Relaxed structures: Pnma Ir3Si4(100) on Cmcm YGe(111)

3 cells of Ir3Si4(100) on 2 of YGe(111), with [011] along [11-2]; the film is strained by +5.0% and −4.3% in the plane and −0.2% along its normal. The learned potential PET-MAD placed the film on the substrate, for up to three pairs of terminations. DFT then relaxed up to 6 Å on each side of the interface, with the rest of the substrate held and the rest of the film rigid, and the same atoms of each slab alone.

The interface (20 Ge, 36 Ir, 48 Si and 20 Y atoms), relaxed in r2SCAN+rVV10:
124
Lattice="-4.1656 5.595 0 -7.3435 -5.595 0 0 0 44.8" pbc="T T F"
Ge -6.834 0.444 6.775
Ge -1.079 0.444 6.775
Y -7.046 -2.452 7.024
Y -5.457 3.143 7.024
Y -9.759 -0.183 7.59
Y -4.004 -0.183 7.59
Ge -8.322 2.414 7.588
Ge -2.568 2.414 7.588
Ge -8.308 -2.262 9.628
Ge -6.72 3.333 9.628
Y -6.953 0.382 9.757
Y -1.199 0.382 9.757
Y -5.541 -3.036 10.364
Y -3.952 2.559 10.364
Ge -9.959 -0.385 10.515
Ge -4.205 -0.385 10.515
Ge -8.286 0.515 12.396
Ge -2.531 0.515 12.396
Y -8.547 -2.434 12.546
Y -6.958 3.161 12.546
Y -11.293 -0.265 13.171
Y -5.539 -0.265 13.171
Ge -5.8 -3.214 13.321
Ge -4.211 2.381 13.321
Ge -4.094 -2.314 15.248
Ge -2.508 3.266 15.197
Y -8.521 0.324 15.292
Y -2.786 0.349 15.339
Y -5.547 2.532 16.022
Y -7.113 -3.061 16.055
Ge -5.729 -0.432 16.069
Ge -4.176 5.126 16.055
Ge -9.939 0.495 17.844
Ge -4.125 0.51 18.075
Y -2.811 3.131 18.232
Y -4.45 -2.366 18.494
Y -7.196 -0.017 18.462
Y -1.205 -0.011 18.688
Ge -5.699 2.483 19.033
Ge -7.406 -2.909 19.063
Si -10.275 -0.538 20.285
Si -6.22 -1.146 20.614
Si -2.736 -1.078 20.565
Ir -4.659 3.573 21.139
Ir -6.442 -3.988 21.203
Ir -8.456 -1.811 21.158
Ir -6.483 1.358 21.249
Ir -2.733 1.353 21.217
Ir -4.415 -2.18 21.649
Si -0.826 0.223 21.798
Si -8.56 0.509 21.751
Si -4.58 0.204 21.883
Si -2.9 3.217 22.826
Si -6.608 -2.285 22.935
Si -6.539 3.145 22.856
Si -10.447 0.725 23.622
Si -6.575 0.667 23.642
Si -2.742 0.665 23.649
Ir -8.491 -0.782 23.934
Ir -4.931 4.735 23.945
Ir -4.67 -0.792 24.064
Ir -6.374 -2.991 25.191
Ir -6.654 2.597 25.184
Ir -2.833 2.593 25.155
Si -0.892 1.042 25.506
Si -8.556 1.07 25.494
Si -4.721 1.066 25.534
Si -8.4 -1.499 26.29
Si -4.564 -1.499 26.29
Si -4.893 4.096 26.29
Si -6.316 -4.117 27.28
Si -6.645 1.478 27.28
Si -2.809 1.478 27.28
Ir -6.552 -1.877 27.895
Ir -2.716 -1.877 27.895
Ir -8.533 0.302 27.865
Ir -4.697 0.302 27.865
Ir -0.861 0.302 27.865
Ir -3.045 3.718 27.895
Si -8.408 -3.049 28.885
Si -4.572 -3.049 28.885
Si -4.901 2.546 28.885
Si -10.491 -0.251 29.687
Si -6.655 -0.251 29.687
Si -2.818 -0.251 29.687
Ir -6.448 -2.496 30.706
Ir -8.633 0.92 30.676
Ir -4.796 0.92 30.676
Ir -0.96 0.92 30.676
Ir -6.777 3.098 30.706
Ir -2.941 3.098 30.706
Si -8.397 -1.32 31.291
Si -4.561 -1.32 31.291
Si -4.89 4.275 31.291
Si -6.318 -4.297 32.28
Si -6.647 1.298 32.28
Si -2.811 1.298 32.28
Si -6.485 -1.737 33.059
Si -2.648 -1.737 33.059
Si -2.978 3.858 33.059
Ir -8.44 -0.189 33.392
Ir -4.603 -0.189 33.392
Ir -0.767 -0.189 33.392
Ir -6.396 -3.597 34.584
Ir -6.725 1.998 34.584
Ir -2.888 1.998 34.584
Si -8.334 -2.107 34.95
Si -4.497 -2.107 34.95
Si -4.826 3.488 34.95
Si -8.516 0.472 35.664
Si -4.679 0.472 35.664
Si -0.843 0.472 35.664
Si -6.374 -2.498 36.821
Si -6.703 3.097 36.821
Si -2.867 3.097 36.821
Ir -10.38 0.772 37.162
Ir -6.544 0.772 37.162
Ir -2.707 0.772 37.162
Ir -8.31 -1.337 37.255
Ir -4.474 -1.337 37.255
Ir -4.803 4.258 37.255
Si -8.191 -3.716 38.05
Si -8.521 1.879 38.05
Si -4.684 1.879 38.05

The strained slab of Pnma Ir3Si4(100) alone (36 Ir and 48 Si atoms), relaxed in r2SCAN+rVV10:
84
Lattice="-4.1656 5.595 0 -7.3435 -5.595 0 0 0 30.72" pbc="T T F"
Si -10.305 -0.967 6.576
Si -6.469 -0.966 6.576
Si -2.632 -0.967 6.576
Ir -6.212 -4.184 7.419
Ir -6.541 1.411 7.419
Ir -2.705 1.41 7.419
Ir -8.345 -2.058 7.494
Ir -4.509 -2.058 7.494
Ir -4.838 3.536 7.494
Si -8.456 0.253 7.798
Si -4.62 0.253 7.798
Si -0.783 0.253 7.798
Si -6.471 -2.355 8.978
Si -6.8 3.24 8.978
Si -2.964 3.24 8.978
Si -10.412 0.655 9.701
Si -6.576 0.655 9.7
Si -2.74 0.655 9.701
Ir -8.468 -0.842 10.059
Ir -4.632 -0.842 10.059
Ir -4.961 4.753 10.059
Ir -6.368 -3.028 11.249
Ir -6.697 2.567 11.249
Ir -2.86 2.567 11.249
Si -8.572 1.027 11.582
Si -4.736 1.027 11.582
Si -0.899 1.027 11.582
Si -8.405 -1.537 12.362
Si -4.569 -1.537 12.362
Si -4.898 4.058 12.362
Si -6.321 -4.155 13.352
Si -6.65 1.44 13.352
Si -2.814 1.44 13.352
Ir -8.538 0.264 13.937
Ir -4.702 0.264 13.937
Ir -0.865 0.264 13.937
Ir -6.557 -1.915 13.967
Ir -2.721 -1.915 13.967
Ir -3.05 3.68 13.967
Si -8.413 -3.087 14.957
Si -4.577 -3.087 14.957
Si -4.906 2.508 14.957
Si -10.496 -0.289 15.759
Si -6.659 -0.289 15.759
Si -2.823 -0.289 15.759
Ir -8.637 0.882 16.747
Ir -4.801 0.882 16.747
Ir -0.965 0.882 16.747
Ir -6.453 -2.534 16.777
Ir -6.782 3.061 16.777
Ir -2.946 3.061 16.777
Si -8.402 -1.358 17.363
Si -4.566 -1.358 17.363
Si -4.895 4.237 17.363
Si -6.323 -4.335 18.352
Si -6.652 1.26 18.352
Si -2.815 1.26 18.352
Si -6.49 -1.775 19.13
Si -2.653 -1.775 19.13
Si -2.982 3.82 19.13
Ir -8.444 -0.227 19.464
Ir -4.608 -0.227 19.464
Ir -0.772 -0.227 19.464
Ir -6.4 -3.635 20.655
Ir -6.73 1.96 20.655
Ir -2.893 1.96 20.655
Si -8.338 -2.145 21.021
Si -4.502 -2.145 21.021
Si -4.831 3.45 21.021
Si -8.52 0.434 21.736
Si -4.684 0.434 21.736
Si -0.848 0.434 21.736
Si -6.379 -2.536 22.893
Si -6.708 3.059 22.893
Si -2.872 3.059 22.893
Ir -10.385 0.734 23.234
Ir -6.548 0.734 23.234
Ir -2.712 0.734 23.234
Ir -8.315 -1.375 23.327
Ir -4.479 -1.375 23.327
Ir -4.808 4.22 23.327
Si -8.196 -3.754 24.121
Si -8.525 1.841 24.121
Si -4.689 1.841 24.121

The interface (20 Ge, 36 Ir, 48 Si and 20 Y atoms), relaxed in r2SCAN+rVV10:
124
Lattice="-4.1656 5.595 0 -7.3435 -5.595 0 0 0 44.8" pbc="T T F"
Ge -6.834 0.444 6.572
Ge -1.079 0.444 6.572
Y -7.046 -2.452 6.822
Y -5.457 3.143 6.822
Y -9.759 -0.183 7.387
Y -4.004 -0.183 7.387
Ge -8.322 2.414 7.385
Ge -2.568 2.414 7.385
Ge -8.308 -2.262 9.425
Ge -6.72 3.333 9.425
Y -6.953 0.382 9.555
Y -1.199 0.382 9.555
Y -5.541 -3.036 10.162
Y -3.952 2.559 10.162
Ge -9.959 -0.385 10.312
Ge -4.205 -0.385 10.312
Ge -8.286 0.515 12.193
Ge -2.531 0.515 12.193
Y -8.547 -2.434 12.343
Y -6.958 3.161 12.343
Y -11.293 -0.265 12.968
Y -5.539 -0.265 12.968
Ge -5.8 -3.214 13.118
Ge -4.211 2.381 13.118
Ge -4.146 -2.281 15.045
Ge -2.528 3.314 15.001
Y -2.761 0.348 15.162
Y -8.526 0.355 15.181
Y -7.117 -3.066 15.72
Y -5.524 2.539 15.658
Ge -4.168 5.184 15.923
Ge -5.785 -0.443 15.963
Ge -4.163 0.503 17.78
Ge -9.871 0.468 17.902
Y -2.736 3.129 17.987
Y -4.406 -2.398 18.112
Ge -5.773 2.553 18.339
Ge -7.291 -3.22 18.541
Y -1.302 -0.282 18.724
Y -7.038 -0.113 18.969
Si -4.74 1.333 20.333
Si -8.529 -3.622 20.642
Si -8.693 1.71 20.573
Ir -6.564 2.862 20.676
Ir -6.451 -2.494 20.783
Ir -3.325 3.088 20.84
Ir -1.028 -0.26 21.773
Ir -4.756 -0.424 21.851
Ir -8.617 -0.334 21.871
Si -6.418 -4.468 22.175
Si -6.667 1.051 22.213
Si -2.95 1.13 22.235
Si -2.669 -1.965 22.917
Si -6.563 -1.933 23.021
Si -3.023 3.76 23.065
Si -0.988 0.696 23.932
Si -4.783 0.634 23.96
Si -8.649 0.697 23.964
Ir -6.712 1.828 24.546
Ir -6.433 -3.744 24.574
Ir -8.392 -1.556 24.602
Ir -4.517 -1.598 24.57
Ir -2.922 1.87 24.556
Ir -4.907 4.053 24.573
Si -10.361 -0.374 25.572
Si -6.494 -0.394 25.572
Si -2.685 -0.366 25.562
Si -8.268 -3.185 26.378
Si -4.432 -3.185 26.378
Si -4.761 2.41 26.378
Ir -6.29 -4.356 27.367
Ir -8.475 -0.939 27.397
Ir -4.638 -0.939 27.397
Ir -6.62 1.239 27.367
Ir -2.783 1.239 27.367
Ir -4.968 4.656 27.397
Si -6.526 -2.116 27.982
Si -6.855 3.479 27.982
Si -3.019 3.479 27.982
Si -8.605 0.862 28.971
Si -4.769 0.862 28.971
Si -0.932 0.862 28.971
Si -8.438 -1.698 29.75
Si -4.602 -1.698 29.75
Si -4.931 3.897 29.75
Ir -6.468 -3.25 30.085
Ir -6.797 2.345 30.085
Ir -2.961 2.345 30.085
Ir -8.534 0.196 31.282
Ir -4.698 0.196 31.282
Ir -0.862 0.196 31.282
Si -10.402 -1.355 31.617
Si -6.565 -1.354 31.617
Si -2.729 -1.354 31.617
Si -6.397 -3.913 32.396
Si -6.726 1.682 32.396
Si -2.889 1.682 32.396
Si -8.49 -0.933 33.393
Si -4.654 -0.933 33.393
Si -4.983 4.662 33.393
Ir -8.724 1.334 33.945
Ir -4.888 1.334 33.945
Ir -1.052 1.334 33.945
Ir -6.544 -2.104 33.982
Ir -6.873 3.491 33.982
Ir -3.037 3.491 33.982
Si -10.571 0.137 34.987
Si -6.735 0.137 34.987
Si -2.898 0.137 34.987
Si -8.481 -2.705 35.814
Si -4.644 -2.705 35.814
Si -4.973 2.89 35.814
Ir -8.601 0.607 36.696
Ir -4.765 0.607 36.696
Ir -0.929 0.607 36.696
Ir -6.62 -1.543 36.827
Ir -2.783 -1.543 36.827
Ir -3.112 4.052 36.827
Si -6.386 -3.832 37.341
Si -6.715 1.763 37.341
Si -2.879 1.763 37.341
Si -8.519 -1.133 38.254
Si -4.683 -1.133 38.254
Si -5.012 4.462 38.254

The strained slab of Pnma Ir3Si4(100) alone (36 Ir and 48 Si atoms), relaxed in r2SCAN+rVV10:
84
Lattice="-4.1656 5.595 0 -7.3435 -5.595 0 0 0 32" pbc="T T F"
Si -8.339 -3.94 7.102
Si -8.668 1.653 7.102
Si -4.832 1.654 7.102
Ir -6.435 -2.644 7.409
Ir -6.765 2.95 7.409
Ir -2.929 2.951 7.409
Ir -8.632 -0.329 8.483
Ir -4.796 -0.329 8.482
Ir -0.96 -0.329 8.482
Si -6.388 -4.513 8.798
Si -6.717 1.082 8.799
Si -2.881 1.083 8.798
Si -6.546 -1.917 9.589
Si -2.71 -1.917 9.589
Si -3.039 3.678 9.589
Si -8.636 0.663 10.573
Si -4.8 0.663 10.573
Si -0.964 0.663 10.573
Ir -6.409 -3.755 11.158
Ir -8.378 -1.587 11.204
Ir -4.541 -1.587 11.204
Ir -6.739 1.84 11.158
Ir -2.902 1.84 11.158
Ir -4.871 4.008 11.204
Si -10.339 -0.401 12.174
Si -6.503 -0.401 12.174
Si -2.666 -0.401 12.174
Si -8.255 -3.217 12.989
Si -4.419 -3.217 12.989
Si -4.748 2.378 12.989
Ir -6.277 -4.387 13.978
Ir -8.461 -0.971 14.008
Ir -4.625 -0.971 14.008
Ir -6.606 1.208 13.978
Ir -2.77 1.208 13.978
Ir -4.954 4.624 14.008
Si -6.513 -2.147 14.593
Si -6.842 3.448 14.593
Si -3.005 3.448 14.593
Si -8.592 0.83 15.582
Si -4.755 0.83 15.582
Si -0.919 0.83 15.582
Si -8.425 -1.73 16.361
Si -4.588 -1.73 16.361
Si -4.918 3.865 16.361
Ir -6.454 -3.282 16.696
Ir -6.784 2.313 16.696
Ir -2.947 2.313 16.696
Ir -8.521 0.165 17.893
Ir -4.684 0.165 17.893
Ir -0.848 0.165 17.893
Si -10.388 -1.386 18.228
Si -6.552 -1.386 18.228
Si -2.716 -1.386 18.228
Si -6.383 -3.945 19.007
Si -6.712 1.65 19.007
Si -2.876 1.65 19.007
Si -8.477 -0.965 20.004
Si -4.64 -0.965 20.004
Si -4.97 4.63 20.004
Ir -6.53 -2.136 20.593
Ir -8.711 1.303 20.556
Ir -4.875 1.303 20.556
Ir -1.038 1.303 20.556
Ir -6.86 3.459 20.593
Ir -3.023 3.459 20.593
Si -10.558 0.105 21.597
Si -6.721 0.105 21.597
Si -2.885 0.105 21.597
Si -8.467 -2.737 22.425
Si -4.631 -2.737 22.425
Si -4.96 2.858 22.425
Ir -8.588 0.576 23.307
Ir -4.752 0.576 23.307
Ir -0.915 0.576 23.307
Ir -6.606 -1.574 23.438
Ir -2.77 -1.574 23.438
Ir -3.099 4.021 23.438
Si -6.373 -3.863 23.951
Si -6.702 1.732 23.951
Si -2.866 1.732 23.951
Si -8.506 -1.165 24.864
Si -4.67 -1.165 24.864
Si -4.999 4.43 24.864

The interface (20 Ge, 36 Ir, 48 Si and 20 Y atoms), relaxed in r2SCAN+rVV10:
124
Lattice="-4.1656 5.595 0 -7.3435 -5.595 0 0 0 44.8" pbc="T T F"
Ge -6.834 0.444 6.754
Ge -1.079 0.444 6.754
Y -7.046 -2.452 7.003
Y -5.457 3.143 7.003
Y -9.759 -0.183 7.568
Y -4.004 -0.183 7.568
Ge -8.322 2.414 7.566
Ge -2.568 2.414 7.566
Ge -8.308 -2.262 9.606
Ge -6.72 3.333 9.606
Y -6.953 0.382 9.736
Y -1.199 0.382 9.736
Y -5.541 -3.036 10.343
Y -3.952 2.559 10.343
Ge -9.959 -0.385 10.493
Ge -4.205 -0.385 10.493
Ge -8.286 0.515 12.374
Ge -2.531 0.515 12.374
Y -8.547 -2.434 12.525
Y -6.958 3.161 12.525
Y -11.293 -0.265 13.149
Y -5.539 -0.265 13.149
Ge -5.8 -3.214 13.3
Ge -4.211 2.381 13.3
Ge -4.148 -2.269 15.2
Ge -2.557 3.311 15.219
Y -8.539 0.358 15.299
Y -2.815 0.374 15.342
Y -7.166 -3.076 15.934
Y -5.58 2.536 15.879
Ge -5.804 -0.426 16.053
Ge -4.29 5.166 16.059
Ge -9.868 0.53 17.801
Ge -4.187 0.537 17.994
Y -4.454 -2.422 18.218
Y -2.825 3.281 18.309
Y -7.118 -0.175 18.696
Ge -5.784 2.571 18.663
Y -1.297 -0.097 18.839
Ge -7.426 -2.95 18.896
Si -6.053 -4.464 20.153
Si -2.99 1.303 20.489
Si -6.484 1.574 20.716
Si -8.414 -1.698 20.958
Si -4.924 3.754 21.094
Si -4.653 -1.528 21.168
Ir -8.135 -3.978 21.7
Ir -10.403 -0.59 21.723
Ir -2.629 -0.561 21.845
Ir -6.63 -0.469 21.848
Ir -8.574 1.756 21.767
Ir -4.627 1.595 22.087
Si -6.366 -2.709 22.745
Si -2.677 2.829 22.763
Si -6.642 2.839 22.917
Si -8.434 0.028 23.54
Si -0.705 0 23.559
Si -4.548 -0.055 23.755
Ir -8.269 -3.361 24.611
Ir -4.441 -3.354 24.633
Ir -10.228 -1.172 24.573
Ir -6.454 -1.181 24.621
Ir -2.584 -1.148 24.654
Ir -4.805 2.247 24.748
Si -6.34 -4.541 25.208
Si -6.702 1.053 25.244
Si -2.832 1.102 25.242
Si -8.435 -1.558 26.231
Si -4.599 -1.558 26.231
Si -4.928 4.037 26.231
Si -8.268 -4.118 27.01
Si -8.597 1.477 27.01
Si -4.761 1.477 27.01
Ir -10.463 -0.074 27.345
Ir -6.627 -0.074 27.345
Ir -2.79 -0.074 27.345
Ir -8.364 -2.223 28.542
Ir -4.528 -2.223 28.542
Ir -4.857 3.372 28.542
Si -6.395 -3.774 28.877
Si -6.724 1.821 28.877
Si -2.888 1.821 28.877
Si -10.392 -0.738 29.656
Si -6.556 -0.738 29.656
Si -2.719 -0.738 29.656
Si -8.309 -3.356 30.646
Si -4.473 -3.356 30.646
Si -4.802 2.239 30.646
Ir -6.36 -4.532 31.229
Ir -6.689 1.063 31.229
Ir -2.853 1.063 31.229
Ir -8.541 -1.116 31.259
Ir -4.705 -1.116 31.259
Ir -5.034 4.479 31.259
Si -6.563 -2.288 32.248
Si -6.893 3.307 32.248
Si -3.056 3.307 32.248
Si -8.649 0.51 33.053
Si -4.812 0.51 33.053
Si -0.976 0.51 33.053
Ir -6.464 -3.9 34.035
Ir -6.793 1.696 34.035
Ir -2.957 1.696 34.035
Ir -8.432 -1.755 34.056
Ir -4.596 -1.755 34.056
Ir -4.925 3.84 34.056
Si -10.379 -0.572 34.644
Si -6.542 -0.572 34.644
Si -2.706 -0.572 34.644
Si -8.3 -3.595 35.622
Si -8.629 2 35.622
Si -4.793 2 35.622
Si -8.45 -0.975 36.421
Si -4.613 -0.975 36.421
Si -4.942 4.62 36.421
Ir -10.364 0.436 36.746
Ir -6.528 0.436 36.746
Ir -2.692 0.436 36.746
Ir -8.421 -2.856 37.803
Ir -4.584 -2.856 37.803
Ir -4.913 2.739 37.803
Si -10.342 -1.546 38.101
Si -6.505 -1.546 38.101
Si -2.669 -1.546 38.101

The strained slab of Pnma Ir3Si4(100) alone (36 Ir and 48 Si atoms), relaxed in r2SCAN+rVV10:
84
Lattice="-4.1656 5.595 0 -7.3435 -5.595 0 0 0 32" pbc="T T F"
Si -6.404 -4.224 7.147
Si -6.734 1.371 7.147
Si -2.897 1.371 7.147
Si -8.553 -1.593 7.971
Si -4.716 -1.593 7.971
Si -5.046 4.002 7.971
Ir -8.303 -3.868 8.59
Ir -10.491 -0.457 8.638
Ir -6.654 -0.457 8.638
Ir -2.818 -0.457 8.638
Ir -8.632 1.727 8.59
Ir -4.796 1.727 8.59
Si -6.41 -2.694 9.568
Si -6.739 2.901 9.568
Si -2.903 2.901 9.568
Si -8.466 0.044 10.373
Si -4.63 0.044 10.373
Si -0.794 0.044 10.373
Ir -8.335 -3.328 11.415
Ir -4.498 -3.328 11.415
Ir -10.315 -1.145 11.401
Ir -6.479 -1.145 11.401
Ir -2.643 -1.145 11.401
Ir -4.828 2.268 11.415
Si -6.399 -4.498 11.997
Si -6.728 1.097 11.997
Si -2.892 1.097 11.997
Si -8.488 -1.521 12.991
Si -4.652 -1.521 12.991
Si -4.981 4.074 12.991
Si -8.321 -4.081 13.769
Si -8.651 1.514 13.769
Si -4.814 1.514 13.769
Ir -10.517 -0.037 14.105
Ir -6.68 -0.037 14.105
Ir -2.844 -0.037 14.105
Ir -8.417 -2.186 15.302
Ir -4.581 -2.186 15.302
Ir -4.91 3.409 15.302
Si -6.449 -3.737 15.636
Si -6.778 1.858 15.636
Si -2.941 1.858 15.636
Si -10.445 -0.701 16.415
Si -6.609 -0.701 16.415
Si -2.773 -0.701 16.415
Si -8.363 -3.319 17.405
Si -4.526 -3.319 17.405
Si -4.856 2.276 17.405
Ir -6.413 -4.495 17.989
Ir -8.595 -1.079 18.019
Ir -4.758 -1.079 18.019
Ir -6.742 1.1 17.989
Ir -2.906 1.1 17.989
Ir -5.088 4.516 18.019
Si -6.617 -2.251 19.008
Si -6.946 3.344 19.008
Si -3.11 3.344 19.008
Si -8.702 0.547 19.812
Si -4.866 0.547 19.812
Si -1.029 0.547 19.812
Ir -6.517 -3.862 20.795
Ir -8.485 -1.718 20.816
Ir -4.649 -1.718 20.816
Ir -6.847 1.733 20.795
Ir -3.01 1.733 20.795
Ir -4.978 3.877 20.816
Si -10.432 -0.535 21.404
Si -6.596 -0.535 21.404
Si -2.759 -0.535 21.404
Si -8.353 -3.558 22.381
Si -8.682 2.037 22.381
Si -4.846 2.037 22.381
Si -8.503 -0.938 23.181
Si -4.667 -0.938 23.181
Si -4.996 4.657 23.181
Ir -10.418 0.473 23.506
Ir -6.581 0.473 23.506
Ir -2.745 0.473 23.506
Ir -8.474 -2.819 24.563
Ir -4.638 -2.819 24.563
Ir -4.967 2.776 24.563
Si -6.559 -1.509 24.861
Si -2.722 -1.509 24.861
Si -3.051 4.086 24.861
